Relaxed structures: R-3m RbNdS2(10-14) on Pnma MgB4(101)

1 cell of RbNdS2(10-14) on 1 of MgB4(101), with [1-210] along [010]; the film is strained by +4.3% and +1.7% in the plane and −1.0% along its normal. The learned potential PET-MAD placed the film on the substrate, for up to three pairs of terminations. DFT then relaxed up to 6 Å on each side of the interface, with the rest of the substrate held and the rest of the film rigid, and the same atoms of each slab alone.

The interface (80 B, 20 Mg, 6 Nd, 6 Rb and 12 S atoms), relaxed in r2SCAN+rVV10:
124
Lattice="4.3772 0 0 0 9.1951 0 0 0 53.76" pbc="T T F"
Mg 1.054 3.664 7.315
B 1.095 1.339 7.4
Mg 3.278 8.069 7.423
B 2.468 0.978 8.132
B 4.099 0.983 8.131
B 3.278 4.794 8.086
B 1.091 7.323 8.34
B 2.433 6.303 8.624
B 4.125 6.303 8.628
B 1.093 9.064 8.562
B 0.247 4.694 9.295
B 1.932 4.689 9.283
B 3.283 1.929 9.46
B 3.279 3.665 9.52
B 0.256 0.793 9.882
B 1.936 0.791 9.881
B 1.092 6.197 9.85
Mg 3.284 7.725 10.451
Mg 1.097 2.892 10.728
B 3.284 0.847 10.91
B 1.094 6.79 11.496
Mg 3.286 4.773 11.606
Mg 1.094 9.086 12.013
B 3.283 1.475 12.526
B 2.443 6.842 12.542
B 4.123 6.842 12.542
B 1.094 3.997 12.847
B 1.094 5.732 12.985
B 2.443 2.99 13.094
B 4.123 2.99 13.094
B 0.254 1.376 13.716
B 1.934 1.376 13.716
B 3.283 7.829 13.824
B 3.283 0.369 13.963
B 1.094 2.891 14.284
B 0.254 6.719 14.268
B 1.934 6.719 14.268
Mg 3.283 4.475 14.797
Mg 1.094 8.783 15.189
B 3.283 6.778 15.303
B 1.094 3.532 15.903
Mg 3.283 1.527 16.017
Mg 1.094 5.835 16.409
B 2.443 3.591 16.938
B 4.123 3.591 16.938
B 3.283 7.419 16.922
B 1.094 0.746 17.243
B 1.094 2.482 17.381
B 2.443 8.934 17.489
B 4.123 8.934 17.489
B 0.254 7.32 18.112
B 1.934 7.32 18.112
B 3.283 4.578 18.22
B 3.283 6.313 18.359
B 0.254 3.468 18.663
B 1.934 3.468 18.663
B 1.094 8.835 18.68
Mg 3.283 1.224 19.193
Mg 1.094 5.532 19.584
B 3.283 3.527 19.698
B 1.094 0.281 20.299
Mg 3.283 7.471 20.413
Mg 1.094 2.584 20.805
B 2.443 0.34 21.334
B 4.123 0.34 21.334
B 3.283 4.168 21.317
B 1.094 6.69 21.639
B 1.094 8.426 21.777
B 2.443 5.683 21.885
B 4.123 5.683 21.885
B 0.254 4.069 22.508
B 1.934 4.069 22.508
B 3.283 1.327 22.616
B 3.283 3.062 22.755
B 0.254 0.217 23.059
B 1.934 0.217 23.059
B 1.094 5.584 23.076
Mg 3.282 7.138 23.599
Mg 1.094 2.275 24.003
B 3.283 0.257 24.106
B 1.094 6.233 24.665
Mg 3.282 4.099 25
Mg 1.094 8.546 25.223
B 2.443 6.25 25.686
B 4.121 6.251 25.686
B 3.282 0.826 25.764
B 1.093 3.361 26.065
B 1.093 5.118 26.128
B 2.453 2.362 26.377
B 4.111 2.362 26.377
B 0.244 0.751 26.963
B 1.942 0.751 26.963
B 3.282 7.181 27.022
B 3.281 8.923 27.252
B 0.259 6.116 27.406
B 1.927 6.116 27.406
B 1.093 2.247 27.484
B 3.282 5.754 28.302
Mg 1.092 8.234 28.356
Mg 1.092 4.259 28.656
Rb 3.281 1.676 30.205
S 1.092 8.153 30.771
S 1.092 4.334 31.136
Nd 3.28 6.281 31.053
S 3.28 6.061 33.829
Rb 1.091 8.837 33.948
Nd 1.091 4.128 33.979
S 3.28 2.239 34.152
S 1.092 4.184 36.799
Nd 3.279 2.186 37.004
Rb 3.278 6.781 37.006
S 1.087 0.183 37.212
S 3.281 2.206 39.837
Nd 1.091 0.207 40.042
Rb 1.09 4.802 40.044
S 3.276 7.4 40.25
S 1.088 0.115 42.965
Rb 3.277 2.732 43.129
Nd 3.276 7.377 43.16
S 1.083 5.381 43.273
Nd 1.083 5.164 46.045
S 3.278 7.164 46.02
Rb 1.09 0.671 46.324
S 3.273 3.369 46.344

The strained slab of R-3m RbNdS2(10-14) alone (6 Nd, 6 Rb and 12 S atoms), relaxed in r2SCAN+rVV10:
24
Lattice="4.3772 0 0 0 9.1951 0 0 0 28.8" pbc="T T F"
Rb 3.278 1.502 6.625
S 1.089 7.931 6.668
S 1.089 4.195 6.99
Nd 3.277 6.163 7.005
S 3.278 5.969 9.71
Nd 1.09 4.009 9.815
Rb 1.09 8.674 9.841
S 3.278 2.114 10.014
S 1.091 4.042 12.675
Nd 3.278 2.043 12.88
Rb 3.277 6.638 12.882
S 1.086 0.04 13.087
S 3.28 2.063 15.713
Nd 1.09 0.065 15.918
Rb 1.089 4.659 15.92
S 3.275 7.257 16.125
S 1.087 9.167 18.84
Rb 3.276 2.59 19.005
Nd 3.275 7.234 19.036
S 1.082 5.239 19.148
Nd 1.082 5.021 21.921
S 3.277 7.021 21.895
Rb 1.089 0.528 22.2
S 3.272 3.226 22.22
